Relaxed point defects in Cs3Na2SnP3 (Cmce)

Each is one defect in a periodic cell, named by the atoms that it adds and removes. Nearby atoms may have rearranged, and its site needn't be the most stable one. Unless it was free, the lattice is the bulk crystal's, which may come from another functional.

One interstitial Na atom (Cs24Na17P24Sn8, charge +1), relaxed in r2SCAN+rVV10:
73
Lattice="-10.1476 3.4042 0 0 13.6166 0 0 6.8083 -16.1477" pbc="T T T"
Na -5.168 10.204 -16.136
Sn -1.802 10.247 -16.129
Na -1.648 13.63 -16.117
Na -8.545 17.034 -16.114
Na -4.972 20.408 -16.127
Na -1.64 20.453 -16.141
P -10.135 21.802 -14.823
P -0.039 11.574 -14.708
P -6.956 12.133 -14.731
P -3.22 15.58 -14.703
P -6.954 18.927 -14.644
P -3.172 8.777 -14.542
Cs -3.836 12.519 -13.386
Cs -6.748 8.657 -13.313
Cs -6.751 15.544 -13.333
Cs -3.381 18.902 -13.28
Cs -9.927 11.358 -13.239
Cs -0.038 15.175 -13.203
Na -1.745 10.369 -12.787
Cs -0.01 4.823 -10.933
Cs -6.784 12.072 -10.856
Cs -9.901 15.321 -10.903
Cs -3.392 15.567 -10.86
Cs -6.737 18.895 -10.888
Cs -3.638 8.509 -10.762
P -3.124 12.088 -9.727
P -3.198 5.264 -9.487
P -0.001 8.161 -9.479
P -6.956 8.689 -9.527
P -6.864 15.539 -9.498
P -10.092 18.418 -9.378
Na -1.618 10.186 -8.166
Sn -1.765 6.804 -8.068
Sn -8.373 10.202 -8.075
Na -4.965 10.212 -8.073
Na -8.495 13.606 -8.08
Na -5.126 13.579 -8.117
Sn -1.741 13.579 -8.126
Na -8.492 6.804 -8.004
Na -5.179 6.758 -7.984
Sn -8.32 17.019 -8.016
Na -4.942 17.003 -8.006
Na -1.61 16.988 -8.017
P -10.132 15.605 -6.756
P -10.142 8.847 -6.707
P -3.187 8.319 -6.611
P -6.926 11.704 -6.629
P -3.179 15.031 -6.622
P -6.925 18.498 -6.514
Cs -3.368 4.926 -5.222
Cs -6.745 8.348 -5.202
Cs -3.358 11.712 -5.239
Cs -10.131 12.113 -5.165
Cs -6.704 15.075 -5.24
Cs -0.005 15.451 -5.122
Cs -0.032 5.295 -2.961
Cs -10.122 15.479 -2.957
Cs -3.35 8.359 -2.866
Cs -6.76 11.719 -2.865
Cs -3.398 15.14 -2.867
Cs -6.742 4.913 -2.842
P -3.221 4.911 -1.46
P -7.025 8.335 -1.473
P -3.193 11.752 -1.494
P -6.914 15.089 -1.479
P -0.048 2.049 -1.339
P -0.008 8.83 -1.346
Na -8.5 3.389 -0.095
Na -5.023 6.855 -0.136
Sn -8.414 6.807 -0.003
Sn -1.778 10.247 -0.025
Na -5.186 10.254 -0.025
Sn -8.355 13.599 -0.008

One interstitial Sn atom (Cs24Na16P24Sn9, charge +2), relaxed in r2SCAN+rVV10:
73
Lattice="-10.1476 3.4042 0 0 13.6166 0 0 6.8083 -16.1477" pbc="T T T"
Na -8.549 17.049 -16.138
Sn -8.367 20.402 -16.139
P -3.116 8.821 -14.879
P -0.153 11.515 -14.874
P -10.143 21.782 -14.802
P -6.935 12.127 -14.731
P -3.234 15.572 -14.682
P -6.965 18.901 -14.649
Sn -1.616 10.051 -13.35
Cs -6.608 8.566 -13.308
Cs -6.814 15.546 -13.281
Cs -3.339 18.896 -13.251
Cs -0.049 15.151 -13.166
Cs -3.899 12.665 -13.099
Cs -9.521 10.982 -12.823
Cs -10.068 15.266 -10.864
Cs -0.036 4.676 -10.795
Cs -3.408 15.61 -10.755
Cs -6.734 18.886 -10.846
Cs -3.537 8.637 -10.688
Cs -6.693 12.147 -10.662
P -6.964 8.728 -9.551
P -3.2 5.29 -9.481
P -3.211 12.161 -9.524
P -6.901 15.538 -9.473
P -10.142 11.581 -9.364
P -10.13 18.423 -9.326
Na -1.627 10.234 -8.083
Na -8.479 6.816 -7.986
Na -5.18 6.788 -8.022
Sn -1.769 6.81 -8.036
Sn -8.373 10.203 -8.035
Na -4.98 10.216 -8.017
Na -8.513 13.621 -8.024
Na -5.149 13.636 -7.98
Sn -1.78 13.627 -8.029
Sn -8.337 17.038 -8.005
Na -4.968 17.027 -7.983
Na -1.632 17.013 -7.96
P -10.14 8.837 -6.697
P -10.136 15.646 -6.71
P -3.203 8.324 -6.593
P -6.939 11.7 -6.567
P -3.198 15.108 -6.541
P -6.927 18.528 -6.532
Cs -3.4 4.937 -5.276
Cs -6.716 8.33 -5.223
Cs -0.004 8.736 -5.177
Cs -3.383 11.722 -5.245
Cs -6.768 15.112 -5.235
Cs -0.005 15.501 -5.151
Cs -10.124 8.811 -3.095
Cs -6.76 4.888 -2.981
Cs -3.478 15.05 -2.975
Cs -10.125 15.459 -2.988
Cs -3.358 8.409 -2.922
Cs -6.784 11.721 -2.893
P -3.268 4.975 -1.643
P -10.129 5.422 -1.485
P -7.044 8.331 -1.462
P -3.185 11.755 -1.475
P -6.913 15.095 -1.446
P -0.019 8.827 -1.327
Sn -1.765 3.485 -0.414
Na -5.215 3.497 -0.107
Sn -8.343 6.71 -0.088
Na -5.006 6.885 -0.089
Na -5.014 13.501 -0.056
Na -1.529 13.603 -0.058
Na -8.505 3.366 -0.046
Na -1.738 6.847 -0.011
Na -5.19 10.236 -0.015
Sn -1.791 10.236 -0.004

One interstitial Sn atom (Cs24Na16P24Sn9, charge +1, atomic moments summing to 0.4 μB), relaxed in r2SCAN+rVV10:
73
Lattice="-10.1476 3.4042 0 0 13.6166 0 0 6.8083 -16.1477" pbc="T T T"
Na -1.728 13.624 -16.145
Sn -8.36 20.396 -16.146
P -3.128 8.748 -14.903
P -0.086 11.536 -14.94
P -6.928 12.113 -14.751
P -10.138 21.764 -14.813
P -3.225 15.575 -14.68
P -6.95 18.905 -14.65
Sn -1.65 10.157 -13.351
Cs -6.587 8.618 -13.338
Cs -6.842 15.514 -13.304
Cs -3.326 18.929 -13.285
Cs -0.044 15.116 -13.197
Cs -3.962 12.712 -13.049
Cs -9.576 10.998 -12.882
Cs -10.101 15.263 -10.86
Cs -6.732 18.894 -10.868
Cs -0.022 4.689 -10.823
Cs -3.401 15.619 -10.768
Cs -3.5 8.658 -10.727
Cs -6.745 12.137 -10.677
P -3.197 5.294 -9.486
P -6.959 8.724 -9.536
P -3.224 12.167 -9.482
P -6.906 15.541 -9.479
P -10.138 11.576 -9.354
P -10.138 18.426 -9.317
Na -1.631 10.235 -8.074
Na -8.482 6.817 -7.985
Na -5.178 6.794 -8.027
Sn -1.769 6.809 -8.032
Sn -8.376 10.2 -8.024
Na -4.982 10.219 -8.018
Na -8.518 13.624 -8.019
Na -5.157 13.647 -7.974
Sn -1.795 13.635 -8.008
Sn -8.34 17.039 -8.008
Na -4.97 17.03 -7.985
Na -1.634 17.019 -7.958
P -10.145 8.832 -6.684
P -10.137 15.651 -6.705
P -3.203 8.322 -6.588
P -6.945 11.703 -6.557
P -3.202 15.127 -6.522
P -6.928 18.529 -6.534
Cs -3.405 4.939 -5.257
Cs -6.718 8.327 -5.212
Cs -0.008 8.722 -5.155
Cs -3.391 11.72 -5.236
Cs -6.772 15.124 -5.214
Cs -0.001 15.508 -5.137
Cs -10.119 8.782 -3.048
Cs -10.13 15.465 -2.977
Cs -6.758 4.904 -2.935
Cs -3.37 8.382 -2.906
Cs -6.772 11.713 -2.88
Cs -3.471 15.057 -2.938
P -3.248 4.959 -1.651
P -10.124 5.412 -1.496
P -6.998 8.324 -1.492
P -3.187 11.729 -1.499
P -6.918 15.085 -1.461
P -0.013 8.817 -1.337
Sn -1.775 3.448 -0.371
Na -8.5 3.373 -0.053
Na -5.18 3.483 -0.083
Sn -8.357 6.737 -0.077
Na -4.995 6.858 -0.094
Na -4.989 13.519 -0.054
Na -1.531 13.6 -0.061
Na -8.527 10.232 -0.01
Na -5.184 10.223 -0.023
Sn -1.788 10.225 -0.018

P in place of one Cs atom (Cs23Na16P25Sn8, charge +2), relaxed in r2SCAN+rVV10:
72
Lattice="-10.1476 3.4042 0 0 13.6166 0 0 6.8083 -16.1477" pbc="T T T"
Na -1.681 13.594 -16.099
Sn -1.782 16.934 -16.117
Na -8.409 16.995 -16.113
Na -5.132 16.97 -16.102
Sn -8.38 20.335 -16.087
P -10.124 14.914 -14.849
P -0.014 18.276 -14.802
P -3.222 15.442 -14.623
P -6.925 18.875 -14.608
P -1.997 8.808 -14.293
P -8.079 12.228 -14.335
P -10.11 12.995 -13.665
Cs -6.997 8.655 -13.165
Cs -6.735 15.516 -13.177
Cs -3.311 18.892 -13.243
Cs -3.3 12.103 -13.099
Cs -10.142 18.554 -13.062
Cs -0.051 5.249 -11.079
Cs -3.164 8.694 -10.878
Cs -7.036 12.116 -10.882
Cs -10.112 15.073 -10.89
Cs -3.397 15.533 -10.83
Cs -6.711 18.917 -10.835
P -6.979 8.734 -9.564
P -3.193 12.111 -9.551
P -3.195 5.334 -9.525
P -6.925 15.519 -9.526
P -10.146 18.388 -9.396
P -0.004 8.218 -9.249
Na -8.537 6.826 -8.124
Na -5.171 6.855 -8.108
Na -4.984 10.214 -8.146
Na -5.174 13.59 -8.115
Sn -1.785 13.618 -8.073
Sn -8.351 17.026 -8.069
Na -4.97 17.032 -8.077
Na -1.616 17.03 -8.11
Sn -1.787 6.807 -7.997
Sn -8.365 10.2 -8.01
Na -1.647 10.23 -8.001
Na -8.488 13.63 -7.991
P -0.001 5.407 -6.69
P -10.139 15.667 -6.712
P -3.223 15.117 -6.622
P -6.926 18.539 -6.624
P -3.231 8.302 -6.544
P -6.912 11.686 -6.55
Cs -3.432 4.897 -5.302
Cs -6.709 8.285 -5.298
Cs -3.437 11.714 -5.303
Cs -6.705 15.122 -5.302
Cs 0 15.535 -5.272
Cs -10.145 12.127 -5.2
Cs -6.798 4.817 -3.065
Cs -0.028 5.397 -3.114
Cs -3.333 14.993 -3.058
Cs -10.119 15.4 -2.993
Cs -3.335 8.354 -2.925
Cs -6.805 11.694 -2.926
P -0.013 2.075 -1.644
P -6.874 8.24 -1.521
P -3.335 4.83 -1.405
P -3.163 11.68 -1.443
P -6.93 15.096 -1.368
P -10.132 12.127 -1.307
Sn -8.424 6.811 -0.282
Sn -1.701 3.399 -0.235
Na -5.15 3.188 -0.128
Na -5.083 13.324 -0.14
Na -8.692 3.353 0
Na -4.904 6.877 -0.034
Na -1.5 13.545 -0.008

P in place of one Cs atom (Cs23Na16P25Sn8, charge -2), relaxed in r2SCAN+rVV10:
72
Lattice="-10.1476 3.4042 0 0 13.6166 0 0 6.8083 -16.1477" pbc="T T T"
Na -1.566 20.402 -15.992
P -10.065 15.097 -14.937
P -9.935 21.73 -14.939
Na -9.315 11.041 -14.793
P -3.121 8.829 -14.719
P -3.062 15.497 -14.711
P -6.826 18.891 -14.701
P -6.8 12.228 -14.641
P -1.57 8.085 -13.375
Cs -6.742 8.704 -13.425
Cs -3.241 12.038 -13.305
Cs -6.714 15.544 -13.299
Cs -10.037 18.568 -13.208
Cs -3.466 18.837 -13.242
Cs -0.144 5.587 -11.385
Cs -0.042 11.161 -11.299
Cs -6.939 12.06 -11.012
Cs -3.332 15.451 -10.963
Cs -6.796 18.92 -10.919
Cs -3.537 8.705 -10.813
P -7.035 8.72 -9.562
P -3.189 12.08 -9.566
P -6.969 15.472 -9.593
P -3.217 5.284 -9.508
P -0.009 14.905 -9.479
P -0.014 8.22 -9.181
Na -8.599 6.807 -8.176
Na -1.604 17.005 -8.163
Na -5.216 6.794 -8.077
Na -5.017 10.202 -8.083
Na -5.172 13.565 -8.122
Sn -1.775 13.579 -8.108
Sn -8.388 16.97 -8.118
Na -4.991 16.987 -8.12
Sn -1.808 6.776 -8.006
Sn -8.394 10.181 -7.998
Na -1.658 10.221 -8.022
Na -8.502 13.622 -8.019
P -0.027 5.378 -6.657
P -10.146 15.657 -6.679
P -3.261 8.286 -6.565
P -3.198 15.093 -6.639
P -6.982 18.495 -6.642
P -6.921 11.673 -6.548
Cs -6.694 15.117 -5.25
Cs -3.451 4.872 -5.244
Cs -6.754 8.238 -5.229
Cs -3.324 11.745 -5.202
Cs -0.009 15.506 -5.15
Cs -0.004 8.733 -5.143
Cs -10.075 8.725 -2.963
Cs -3.335 8.347 -2.863
Cs -6.638 11.656 -2.902
Cs -3.276 15.118 -2.826
Cs -6.819 4.824 -2.728
Cs -9.918 15.666 -2.727
P -3.195 4.948 -1.601
P -6.681 14.973 -1.589
P -6.83 8.31 -1.539
P -3.06 11.706 -1.481
P -10.02 12.226 -1.465
P -10.068 5.491 -1.321
Sn -1.705 3.517 -0.103
Na -1.541 6.845 -0.102
Na -8.406 10.237 -0.071
Sn -8.196 13.585 -0.102
Na -5.199 3.444 -0.04
Na -4.863 6.831 -0.014
Sn -8.257 6.866 -0.007
Na -5.043 10.195 -0.014
Sn -1.62 10.192 -0.034
Na -4.835 13.536 -0.02

P in place of one Cs atom (Cs23Na16P25Sn8, charge -4), relaxed in r2SCAN+rVV10:
72
Lattice="-10.1476 3.4042 0 0 13.6166 0 0 6.8083 -16.1477" pbc="T T T"
Sn -1.764 10.242 -16.129
Na -5.175 10.314 -16.082
Sn -8.328 13.464 -16.105
Na -4.935 13.616 -16.096
Na -1.578 13.669 -16.116
Na -8.646 10.058 -15.996
Sn -1.643 17.191 -15.957
Na -1.648 20.495 -15.949
P -6.829 18.846 -14.917
P -10.09 15.003 -14.85
P -3.234 8.848 -14.59
P -3.163 15.51 -14.639
P -6.945 12.066 -14.51
P -0.285 18.642 -14.36
Cs -6.94 8.446 -13.601
Cs -6.611 15.618 -13.55
Cs -9.934 18.702 -13.446
Cs -3.396 12.172 -13.292
Cs -3.623 18.806 -13.345
Cs -0.03 8.339 -13.136
Cs -10.141 15.229 -11.111
Cs -3.479 8.628 -10.979
Cs -3.306 15.531 -10.951
Cs -0.138 4.861 -10.941
Cs -6.727 12.059 -10.946
Cs -6.766 18.905 -10.935
P -7.002 8.625 -9.635
P -3.18 12.105 -9.569
P -6.954 15.569 -9.621
P -3.316 5.3 -9.424
P -0.142 8.174 -9.439
P -0.018 14.987 -9.357
Sn -8.416 10.193 -8.209
Na -8.59 13.65 -8.193
Na -4.986 10.168 -8.128
Na -5.181 13.645 -8.143
Na -8.516 6.815 -7.982
Sn -1.866 6.833 -8.007
Sn -1.801 13.572 -8.018
Sn -8.352 17.002 -8.038
Na -5.025 16.969 -7.981
Na -1.671 17.008 -7.997
Na -5.267 6.826 -7.926
Na -1.691 10.215 -7.932
P -6.981 11.755 -6.972
P -0.029 5.45 -6.743
P -10.136 15.633 -6.72
P -3.255 8.319 -6.493
P -3.223 15.067 -6.545
P -6.974 18.48 -6.531
Cs -3.433 4.952 -5.145
Cs -9.916 12.076 -5.005
Cs -6.8 14.686 -4.962
Cs -0.008 15.452 -5.038
Cs -6.796 8.82 -4.946
Cs -3.932 11.743 -4.881
P -7.023 11.636 -3.021
Cs -6.731 4.831 -2.885
Cs -10.022 8.798 -2.882
Cs -10.075 15.436 -2.898
Cs -3.437 15.104 -2.781
Cs -3.347 8.472 -2.683
P -3.159 4.933 -1.483
P -6.923 8.006 -1.48
P -2.986 11.829 -1.398
P -6.871 15.363 -1.413
P -0.032 1.967 -1.29
P -0.082 8.928 -1.262
Sn -7.703 12.997 -1.06
Na -5.412 10.532 -0.785
Na -8.393 10.145 -0.333
Na -4.845 13.674 -0.052

P in place of one Cs atom (Cs23Na16P25Sn8, charge +1, atomic moments summing to 0.4 μB), loosely relaxed in r2SCAN+rVV10:
72
Lattice="-10.1476 3.4042 0 0 13.6166 0 0 6.8083 -16.1477" pbc="T T T"
Na -5.121 10.065 -16.08
Na -8.639 10.2 -16.098
Na -5.018 13.629 -16.087
Na -1.693 13.586 -16.111
Na -8.428 16.989 -16.107
Na -5.126 16.989 -16.124
Sn -1.769 16.96 -16.121
Sn -8.343 20.359 -16.096
Na -1.483 20.426 -16.094
P -10.134 14.794 -14.831
P -10.138 21.699 -14.804
P -3.21 15.46 -14.637
P -6.914 18.876 -14.614
P -7.635 12.236 -14.453
P -2.475 8.843 -14.409
P -10.14 12.778 -13.828
Cs -3.32 18.902 -13.262
Cs -6.904 8.669 -13.189
Cs -6.752 15.514 -13.207
Cs -3.327 12.117 -13.131
Cs -10.14 18.565 -13.089
Cs -0.039 5.295 -11.116
Cs -7.087 12.101 -10.954
Cs -10.125 15.003 -10.97
Cs -3.125 8.699 -10.937
Cs -3.403 15.51 -10.857
Cs -6.722 18.913 -10.854
P -6.99 8.729 -9.563
P -3.186 12.093 -9.553
P -3.194 5.332 -9.538
P -6.939 15.502 -9.539
P -0.004 14.959 -9.418
P -0.011 8.221 -9.235
Na -4.989 10.212 -8.155
Na -8.551 6.813 -8.133
Na -5.175 6.852 -8.113
Na -5.177 13.57 -8.126
Sn -1.785 13.603 -8.079
Sn -8.361 17.008 -8.081
Na -4.972 17.02 -8.095
Na -1.619 17.023 -8.123
Sn -1.796 6.802 -7.996
Sn -8.368 10.198 -8.005
Na -1.653 10.226 -7.987
Na -8.491 13.627 -7.991
P -0.009 5.399 -6.692
P -10.142 15.662 -6.7
P -3.222 15.107 -6.628
P -6.933 18.521 -6.634
P -3.24 8.292 -6.539
P -6.916 11.683 -6.544
Cs -3.433 4.888 -5.289
Cs -6.73 8.274 -5.284
Cs -3.426 11.711 -5.276
Cs -6.704 15.122 -5.288
Cs -0.001 15.523 -5.252
Cs -0.005 8.715 -5.173
Cs -0.033 5.387 -3.08
Cs -6.765 4.81 -2.984
Cs -3.364 15.018 -2.985
Cs -3.385 8.34 -2.868
Cs -6.76 11.722 -2.881
Cs -10.096 15.432 -2.949
P -0.014 2.084 -1.618
P -6.885 8.289 -1.55
P -3.346 4.879 -1.455
P -3.144 11.709 -1.435
P -6.886 15.114 -1.353
P -10.119 12.146 -1.297
Sn -8.388 6.813 -0.268
Sn -1.76 3.413 -0.237
Na -4.982 13.436 -0.022

P in place of one Cs atom (Cs23Na16P25Sn8, charge -1, atomic moments summing to 0.4 μB), loosely relaxed in r2SCAN+rVV10:
72
Lattice="-10.1476 3.4042 0 0 13.6166 0 0 6.8083 -16.1477" pbc="T T T"
Na -1.508 20.377 -16.137
Na -9.243 11.004 -14.864
P -10.054 15.081 -14.911
P -9.982 21.742 -14.894
P -3.044 8.804 -14.684
P -3.088 15.499 -14.716
P -6.842 18.917 -14.687
P -6.783 12.237 -14.633
P -1.548 7.997 -13.442
Cs -6.759 8.697 -13.368
Cs -3.297 12.114 -13.321
Cs -6.708 15.546 -13.281
Cs -10.054 18.568 -13.198
Cs -3.5 18.763 -13.217
Cs -0.12 5.425 -11.283
Cs -0.023 11.324 -11.197
Cs -6.964 12.071 -11.003
Cs -3.346 15.453 -10.922
Cs -6.798 18.916 -10.892
Cs -3.5 8.686 -10.796
P -7.016 8.71 -9.563
P -3.193 12.079 -9.576
P -6.964 15.48 -9.584
P -3.219 5.279 -9.505
P -0.011 14.908 -9.469
P -0.023 8.208 -9.234
Na -8.589 6.799 -8.161
Na -5.208 6.785 -8.07
Na -5.015 10.207 -8.083
Na -5.175 13.564 -8.126
Sn -1.781 13.576 -8.104
Sn -8.384 16.974 -8.107
Na -4.991 16.988 -8.103
Na -1.611 16.998 -8.135
Sn -1.807 6.777 -8.011
Sn -8.389 10.184 -8.018
Na -1.657 10.213 -8.025
Na -8.509 13.615 -8.028
P -0.021 5.387 -6.678
P -0.002 12.245 -6.693
P -3.254 8.286 -6.568
P -6.932 11.677 -6.562
P -3.205 15.086 -6.633
P -6.979 18.495 -6.628
Cs -6.691 15.107 -5.266
Cs -3.447 4.881 -5.245
Cs -6.744 8.251 -5.247
Cs -0.004 8.734 -5.153
Cs -3.338 11.74 -5.215
Cs -0.012 15.503 -5.162
Cs -10.071 8.745 -2.988
Cs -3.326 8.354 -2.873
Cs -6.661 11.677 -2.914
Cs -3.295 15.133 -2.857
Cs -6.816 4.836 -2.769
Cs -9.916 15.629 -2.79
P -3.19 4.933 -1.556
P -6.694 15.001 -1.553
P -6.841 8.322 -1.548
P -3.072 11.715 -1.489
P -10.027 12.252 -1.436
P -10.051 5.494 -1.331
Sn -1.645 3.54 -0.122
Na -1.541 6.851 -0.092
Na -8.408 10.254 -0.058
Sn -8.214 13.616 -0.076
Na -5.244 3.455 -0.047
Sn -8.228 6.872 -0.007
Na -4.872 6.85 -0.037
Na -5.066 10.196 -0.036
Sn -1.646 10.201 -0.025
Na -4.858 13.509 -0.031

P in place of one Cs atom (Cs23Na16P25Sn8, charge -3, atomic moments summing to 0.5 μB), loosely relaxed in r2SCAN+rVV10:
72
Lattice="-10.1476 3.4042 0 0 13.6166 0 0 6.8083 -16.1477" pbc="T T T"
Na -8.613 10.014 -16.136
Na -1.673 13.656 -16.119
Na -8.553 16.896 -16.111
Sn -1.605 17.211 -15.98
Na -1.64 20.513 -15.996
P -0.101 11.605 -14.741
P -6.922 12.076 -14.698
P -3.184 15.586 -14.667
P -6.823 18.832 -14.742
P -3.264 8.826 -14.616
P -0.219 18.655 -14.432
Cs -6.926 8.509 -13.558
Cs -6.634 15.496 -13.413
Cs -10.031 18.719 -13.369
Cs -3.469 12.161 -13.338
Cs -3.501 18.911 -13.257
Cs -0.007 8.35 -13.206
Cs -0.018 11.804 -11.085
Cs -3.441 8.695 -10.972
Cs -6.757 12.056 -10.997
Cs -6.762 18.924 -10.97
Cs -0.093 4.915 -10.938
Cs -3.303 15.528 -10.95
P -6.975 8.683 -9.615
P -3.184 12.115 -9.585
P -6.947 15.584 -9.62
P -3.278 5.328 -9.463
P -0.105 8.201 -9.463
P -0.025 15.004 -9.396
Sn -8.419 10.226 -8.187
Na -5.176 13.638 -8.17
Na -8.586 13.657 -8.196
Na -4.96 10.221 -8.115
Sn -8.369 17.034 -8.073
Na -8.524 6.817 -8.042
Na -5.227 6.834 -7.986
Sn -1.83 6.851 -8.025
Sn -1.807 13.582 -8.031
Na -5.005 17.021 -8.039
Na -1.663 17.024 -8.03
Na -1.672 10.241 -7.912
P -6.979 11.777 -6.888
P -0.016 5.454 -6.745
P -10.126 15.658 -6.725
P -3.242 15.084 -6.581
P -3.217 8.33 -6.506
P -6.973 18.506 -6.542
Cs -3.427 4.966 -5.166
Cs -6.777 8.543 -5.246
Cs -6.79 14.98 -5.222
Cs -0.041 15.466 -5.095
Cs -9.835 11.982 -4.93
Cs -4.162 11.769 -4.762
Cs -10.064 8.7 -2.872
Cs -3.376 15.141 -2.851
Cs -10.102 15.408 -2.94
Cs -6.801 4.994 -2.771
Cs -3.304 8.534 -2.768
P -7.067 10.675 -2.563
P -6.745 8.677 -1.642
P -6.836 15.061 -1.584
P -3.236 4.953 -1.506
P -0.128 1.965 -1.38
P -2.973 11.836 -1.424
P -0.05 8.845 -1.234
Sn -7.685 12.774 -0.891
Na -5.063 10.438 -0.205
Na -5.184 3.44 -0.013
Sn -1.825 3.435 -0.006
Sn -8.439 6.784 -0.021
Na -4.988 6.934 -0.027
Na -4.812 13.66 -0.03

P in place of one Na atom (Cs24Na15P25Sn8, charge +2), relaxed in r2SCAN+rVV10:
72
Lattice="-10.1476 3.4042 0 0 13.6166 0 0 6.8083 -16.1477" pbc="T T T"
Sn -1.717 10.119 -16.071
Sn -1.962 16.945 -16.102
P -8.462 10.505 -16
Na -1.563 20.307 -16.038
Na -4.95 20.436 -16.038
Sn -8.665 20.484 -15.94
P -6.987 11.979 -15.147
P -10.086 14.966 -14.84
P -3.366 15.357 -14.716
P -7.024 19.023 -14.711
P -3.151 8.675 -14.635
P -0.327 18.224 -14.582
Cs -6.849 8.746 -13.266
Cs -6.783 15.489 -13.298
Cs -10.067 11.623 -13.197
Cs -3.377 12.074 -13.246
Cs -3.475 18.839 -13.208
Cs -0.113 15.018 -13.14
Cs -10.132 15.07 -10.979
Cs -10.14 8.279 -10.942
Cs -3.381 8.668 -10.899
Cs -6.706 12.069 -10.867
Cs -3.404 15.502 -10.889
Cs -6.771 18.933 -10.902
P -3.183 5.297 -9.551
P -6.916 8.725 -9.56
P -3.182 12.113 -9.572
P -6.923 15.508 -9.583
P -10.118 11.581 -9.437
P -10.134 18.383 -9.429
Na -8.486 6.809 -8.087
Na -5.144 6.803 -8.102
Sn -1.753 6.8 -8.091
Sn -8.347 10.206 -8.078
Na -4.948 10.2 -8.083
Na -1.614 10.199 -8.086
Na -8.494 13.608 -8.087
Na -5.139 13.604 -8.08
Sn -1.755 13.599 -8.084
Sn -8.356 17.003 -8.103
Na -4.953 17.018 -8.115
Na -1.614 17.003 -8.073
P -10.123 8.827 -6.746
P -10.121 15.628 -6.727
P -3.174 8.292 -6.611
P -6.919 11.709 -6.591
P -3.176 15.091 -6.593
P -6.921 18.491 -6.626
Cs -3.405 4.905 -5.305
Cs -6.681 8.312 -5.319
Cs -3.419 11.708 -5.298
Cs -6.708 15.162 -5.289
Cs -10.126 12.133 -5.217
Cs -10.081 18.887 -5.197
Cs -10.103 8.777 -3.107
Cs -3.323 8.38 -2.959
Cs -0.068 12.093 -2.954
Cs -6.664 4.936 -2.924
Cs -3.209 15.032 -2.933
Cs -6.81 11.848 -2.831
P -3.005 4.712 -1.568
P -6.924 8.419 -1.603
P -3.275 11.733 -1.454
P -0.067 8.91 -1.357
P -9.815 5.161 -1.243
P -7.379 15.702 -0.909
Na -4.909 6.805 -0.236
Sn -8.343 7.011 -0.169
Na -1.631 6.761 -0.053
Na -4.98 3.4 -0.033
Na -5.238 10.221 -0.011
Na -8.553 10.317 -0.049

P in place of one Na atom (Cs24Na15P25Sn8, charge +4), relaxed in r2SCAN+rVV10:
72
Lattice="-10.1476 3.4042 0 0 13.6166 0 0 6.8083 -16.1477" pbc="T T T"
P -8.535 10.182 -16.145
Sn -1.791 10.176 -16.076
Na -4.954 20.436 -16.054
Sn -8.503 20.361 -16.045
P -7.224 11.663 -15.183
P -10.063 22.069 -14.891
P -10.117 14.939 -14.795
P -3.179 15.574 -14.685
P -6.971 18.961 -14.696
P -3.203 8.706 -14.619
Cs -6.784 15.527 -13.281
Cs -6.706 8.656 -13.206
Cs -3.255 12.096 -13.177
Cs -3.396 18.929 -13.199
Cs -0.014 8.298 -13.14
Cs -0.015 15.147 -13.108
Cs -10.131 8.347 -10.953
Cs -3.392 8.698 -10.852
Cs -6.734 12.062 -10.866
Cs -10.131 15.091 -10.935
Cs -3.416 15.518 -10.869
Cs -6.735 18.926 -10.861
P -6.929 15.522 -9.571
P -3.198 5.318 -9.543
P -6.936 8.731 -9.526
P -3.209 12.127 -9.544
P -10.135 11.585 -9.416
P 0 14.987 -9.436
Na -8.52 6.815 -8.081
Na -5.176 6.807 -8.081
Sn -1.762 6.811 -8.075
Sn -8.377 10.215 -8.052
Na -4.964 10.213 -8.062
Na -1.63 10.208 -8.073
Na -8.511 13.62 -8.073
Na -5.172 13.616 -8.073
Sn -1.766 13.62 -8.081
Sn -8.377 17.014 -8.101
Na -4.956 17.017 -8.094
Na -1.624 17.016 -8.078
P 0 5.437 -6.721
P -10.139 15.652 -6.734
P -3.209 8.295 -6.613
P -6.935 11.709 -6.579
P -3.203 15.11 -6.607
P -6.93 18.499 -6.633
Cs -3.405 4.92 -5.299
Cs -6.732 8.3 -5.296
Cs -3.394 11.727 -5.296
Cs -6.75 15.164 -5.284
Cs -0.008 8.737 -5.201
Cs -10.111 18.901 -5.223
Cs -10.114 8.717 -3.051
Cs -3.372 8.323 -2.969
Cs -0.05 12.133 -2.999
Cs -3.305 15.136 -2.98
Cs -6.711 4.948 -2.946
Cs -6.784 11.712 -2.878
P -3.098 4.852 -1.492
P -3.279 11.763 -1.524
P -6.918 8.27 -1.437
P -10.084 5.231 -1.3
P -0.028 8.902 -1.348
P -7.246 15.539 -0.995
Na -4.878 6.794 -0.101
Sn -8.464 6.857 -0.114
Sn -1.886 10.261 -0.089
Na -4.996 3.388 -0.019
Na -1.589 6.82 0.001
Na -8.533 10.214 -0.006
Na -5.192 10.235 0
Na -1.734 13.629 -0.008
